Relaxed surfaces of MnSi3Fe4 (Im-3m)

Miller indices refer to the conventional cell with roughly a = 5.6 Å. A slab's termination, or an adsorbate's site, needn't be the most stable one. Unless it was free, the lattice is the bulk crystal's, which may come from another functional.

A (110) slab (12 Fe, 3 Mn and 9 Si atoms, net moment 8.7 μB), relaxed in r2SCAN with the first 8 atoms held:
24
Lattice="4.7602 0 0 -1.5867 4.488 0 0 0 23.9967" pbc="T T F"
Si 0 0 11.027
Fe 2.38 0 11.027
Fe -0.793 2.244 11.027
Mn 1.587 2.244 11.027
Fe 0.793 1.122 12.97
Si 3.173 1.122 12.97
Si 0 3.366 12.97
Fe 2.38 3.366 12.97
Mn 0 0 6.93
Si 1.587 2.244 7.027
Fe 2.38 0 7.198
Fe -0.793 2.244 7.198
Fe 0.785 1.11 9.059
Si 3.159 1.132 9.121
Si 0.015 3.355 9.121
Fe 2.389 3.378 9.059
Fe 2.38 0 14.888
Fe -0.793 2.244 14.888
Si 1.587 2.244 14.888
Mn 0 0 14.968
Si 3.229 1.083 16.851
Fe 0.834 1.18 16.907
Fe 2.339 3.308 16.907
Si -0.055 3.405 16.851

A (211) slab (20 Fe, 5 Mn and 15 Si atoms, net moment 14.8 μB), relaxed in r2SCAN with the first 12 atoms held:
40
Lattice="4.7602 0 0 0 7.7734 0 0 0 25.4999" pbc="T T F"
Fe 0.793 0 11.628
Mn 3.173 0 11.628
Fe 0.793 3.887 11.628
Si 3.173 3.887 11.628
Si 1.587 1.943 12.75
Fe 3.967 1.943 12.75
Si 1.587 5.83 12.75
Fe 3.967 5.83 12.75
Si 0 0 13.872
Fe 2.38 0 13.872
Mn 0 3.887 13.872
Fe 2.38 3.887 13.872
Mn 4.369 0 6.812
Fe 2.007 0 7.347
Si 3.081 2.021 8.183
Si 3.081 5.752 8.183
Fe 0.678 1.828 8.279
Fe 0.678 5.945 8.279
Mn 1.589 3.887 9.186
Fe 3.969 0 9.356
Fe 3.935 3.887 9.371
Si 1.626 0 9.539
Fe 2.366 1.951 10.522
Si 4.736 1.97 10.518
Fe 2.366 5.822 10.522
Si 4.736 5.803 10.518
Fe 0.8 1.934 14.963
Si 3.177 1.947 15.015
Fe 0.8 5.84 14.963
Si 3.177 5.826 15.015
Fe 3.99 0 16.072
Si 1.598 3.887 16.1
Mn 1.612 0 16.18
Fe 4.006 3.887 16.158
Si 0.073 1.958 17.213
Si 0.073 5.816 17.213
Fe 2.446 1.99 17.252
Fe 2.446 5.784 17.252
Si 3.083 0 18.308
Fe 0.691 0 18.382

A (321) slab (28 Fe, 7 Mn and 21 Si atoms, net moment 24.8 μB), relaxed in r2SCAN with the first 24 atoms held:
56
Lattice="4.7602 0 0 -1.5867 11.874 0 0 0 25.2977" pbc="T T F"
Si 0 1.272 10.813
Fe 2.38 1.272 10.813
Fe -0.793 7.209 10.813
Si 1.587 7.209 10.813
Si 0 5.089 11.547
Fe 2.38 5.089 11.547
Fe -0.793 11.026 11.547
Mn 1.587 11.026 11.547
Fe 0.793 2.969 12.282
Si 3.173 2.969 12.282
Si 0 8.906 12.282
Fe 2.38 8.906 12.282
Si 1.587 0.848 13.016
Fe 3.967 0.848 13.016
Fe 0.793 6.785 13.016
Mn 3.173 6.785 13.016
Si 1.587 4.665 13.751
Fe 3.967 4.665 13.751
Fe 0.793 10.602 13.751
Si 3.173 10.602 13.751
Mn 0 2.544 14.485
Fe 2.38 2.544 14.485
Fe -0.793 8.481 14.485
Si 1.587 8.481 14.485
Mn 4.372 0.093 6.728
Fe 0.44 11.818 7.357
Si 1.413 9.67 7.658
Fe -0.992 9.876 7.866
Mn -0.082 7.538 8.174
Si 3.08 1.776 8.499
Fe 0.675 1.58 8.584
Fe 2.324 7.73 8.663
Si 3.146 5.52 9.234
Fe 2.374 11.427 9.261
Fe 0.77 5.587 9.412
Si 0.016 11.406 9.503
Mn 1.663 3.429 9.856
Fe 4.01 3.417 9.969
Fe 0.74 9.291 10.033
Si 3.145 9.335 10.13
Fe 0.819 0.408 15.195
Si 3.189 0.411 15.177
Si -0.032 6.351 15.193
Fe 2.347 6.402 15.37
Fe 0.85 4.275 15.945
Fe 2.423 10.182 15.904
Si 3.246 4.236 15.957
Mn 0.081 10.16 16.02
Si 1.527 2.16 16.658
Si 3.291 8.134 16.711
Fe 3.921 2.101 16.769
Fe 0.916 7.955 16.825
Fe 2.492 0.107 17.445
Si -1.467 11.798 17.42
Fe -0.655 9.708 18.232
Si 1.725 9.849 18.165
